Relaxed point defects in Cu2HgSnSe2S2 (C2)

Each is one defect in a periodic cell, named by the atoms that it adds and removes. Nearby atoms may have rearranged, and its site needn't be the most stable one. Unless it was free, the lattice is the bulk crystal's, which may come from another functional.

One interstitial Ag atom (AgCu12Hg6S12Se12Sn6, charge +1), loosely relaxed in r2SCAN:
49
Lattice="3.6998 -8.5722 5.1185 3.6998 8.5722 5.1185 -5.1469 0 10.2438" pbc="T T T"
S 0.774 1.427 2.034
Cu 1.445 -2.951 3.67
Cu 1.292 2.841 3.725
Se -0.386 -1.413 4.45
Hg 3.707 -5.734 5.128
Hg 3.704 0.003 5.131
Hg 3.708 5.651 5.132
Se 1.609 -4.21 5.713
Se 1.566 1.48 5.721
Cu -0.221 0.008 6.542
S 4.405 -1.443 7.169
S 4.423 4.228 7.16
S -1.886 1.447 7.31
Sn 2.49 -8.506 7.548
Sn 2.399 -2.759 7.672
Sn 2.414 2.912 7.673
S 0.391 -1.454 8.202
S 0.429 4.278 8.172
Cu 4.962 0.005 8.827
Cu -1.284 -2.836 8.866
Cu -1.215 2.939 8.934
Se 3.27 -4.191 9.632
Se -3.033 -1.382 9.727
Se 3.218 1.496 9.654
Hg 1.126 -5.541 10.234
Ag 1.136 -8.47 10.257
Hg 1.133 -0.064 10.255
Hg 1.141 5.571 10.254
Se 5.3 -1.388 10.779
Se -1.012 -4.194 10.87
Se -0.951 1.491 10.854
Cu 3.547 -2.845 11.636
Cu 3.487 2.934 11.579
Cu -2.705 0.009 11.682
S 1.882 -1.453 12.308
S 1.845 4.275 12.338
Sn -0.128 -2.761 12.829
Sn -0.146 2.91 12.834
Sn -0.218 -8.5 12.951
S 4.153 1.433 13.197
S -2.132 -1.442 13.333
S -2.157 4.219 13.357
Cu 2.487 0.002 13.978
Se 0.666 -4.207 14.798
Se 0.7 1.483 14.79
Se 2.658 -1.422 16.057
Cu 0.832 -2.956 16.846
Cu 0.962 2.839 16.789
S 1.489 1.419 18.475

One interstitial Ag atom (AgCu12Hg6S12Se12Sn6, charge -1), relaxed in r2SCAN:
49
Lattice="3.6998 -8.5722 5.1185 3.6998 8.5722 5.1185 -5.1469 0 10.2438" pbc="T T T"
S 1.186 1.34 2.551
Cu 1.313 -2.775 3.762
Cu 1.463 3.148 3.872
Se -0.458 -1.247 4.422
Hg 2.788 -6.971 5.087
Hg 3.735 5.794 5.27
Se 1.652 -4.143 5.752
Se 1.689 1.609 5.803
Cu -0.098 0.05 6.449
Ag 4.215 -5.037 6.465
S 4.39 -1.501 7.106
S -1.832 1.381 7.123
S 4.474 4.298 7.246
Sn 2.571 -8.24 7.493
Sn 2.357 -2.729 7.727
Sn 2.485 2.95 7.791
S 0.384 -1.357 8.184
S 0.442 4.217 8.255
Cu -1.315 -2.743 8.806
Cu 4.921 -0.148 8.832
Cu -1.237 2.809 8.778
Se 3.199 -4.181 9.702
Se -3.035 -1.248 9.679
Se 3.241 1.478 9.741
Hg 1.119 -5.792 10.201
Hg 1.273 5.766 10.17
Hg 1.144 -0.096 10.301
Se -0.912 -4.134 10.781
Se -0.894 1.533 10.803
Se 5.225 -1.478 10.886
Cu -2.533 0.014 11.697
Cu 3.619 2.905 11.73
Cu 3.526 -2.915 11.756
S 1.857 -1.488 12.332
S 1.916 4.336 12.27
Sn -0.085 3.011 12.736
Sn -0.125 -2.849 12.858
S -2.08 -1.487 13.348
S 4.093 1.378 13.341
S -1.988 4.431 13.358
Cu 2.418 -0.018 13.979
Se 0.664 -4.356 14.717
Se 0.673 1.564 14.694
Hg -1.423 0.043 15.343
Se 2.76 -1.462 15.892
Cu 0.981 3.031 16.641
Cu 0.915 -2.932 16.693
Sn 3.556 0.035 17.814
S 1.428 1.227 17.939

One interstitial Ag atom (AgCu12Hg6S12Se12Sn6, atomic moments summing to 0.7 μB), loosely relaxed in r2SCAN:
49
Lattice="3.6998 -8.5722 5.1185 3.6998 8.5722 5.1185 -5.1469 0 10.2438" pbc="T T T"
S 0.702 1.371 2.037
Cu 1.273 -2.859 3.69
Cu 1.055 2.783 3.747
Se -0.441 -1.351 4.537
Hg 3.593 5.601 5.171
Se 1.698 -4.2 5.675
Se 1.586 1.478 5.72
Cu -0.149 -0.002 6.554
S -1.833 1.43 7.124
S 4.426 -1.46 7.162
S 4.425 4.237 7.176
Sn 2.418 -8.533 7.675
Sn 2.411 -2.766 7.676
Sn 2.413 2.913 7.675
S 0.393 -1.465 8.195
S 0.399 4.235 8.169
Cu -1.352 -2.862 8.758
Cu 4.972 0.004 8.801
Cu -1.296 2.853 8.813
Se 3.24 1.483 9.633
Se 3.132 -4.206 9.67
Se -3.068 -1.26 9.708
Hg 1.03 -5.721 10.243
Hg 1.107 -0.022 10.217
Hg 1.222 5.601 10.177
Se -1.04 -4.176 10.82
Se 5.267 -1.351 10.817
Se -0.992 1.456 10.787
Cu 3.55 -2.864 11.65
Cu 3.786 2.792 11.606
Cu -2.662 0.058 11.807
S 1.843 -1.479 12.236
S 2.099 4.178 12.202
Sn -0.165 -8.381 12.797
Sn -0.158 -2.782 12.795
Sn -0.157 2.903 12.803
Ag -0.161 5.701 12.789
S 4.137 1.375 13.312
S -2.16 -1.482 13.354
S -2.422 4.183 13.39
Cu 2.358 0.06 13.779
Se 0.718 -4.174 14.773
Se 0.681 1.442 14.809
Hg -1.349 -5.724 15.36
Hg -1.432 -0.024 15.378
Se 2.731 -1.259 15.884
Cu 1.021 -2.858 16.835
Cu 0.973 2.849 16.778
S 1.509 1.435 18.474
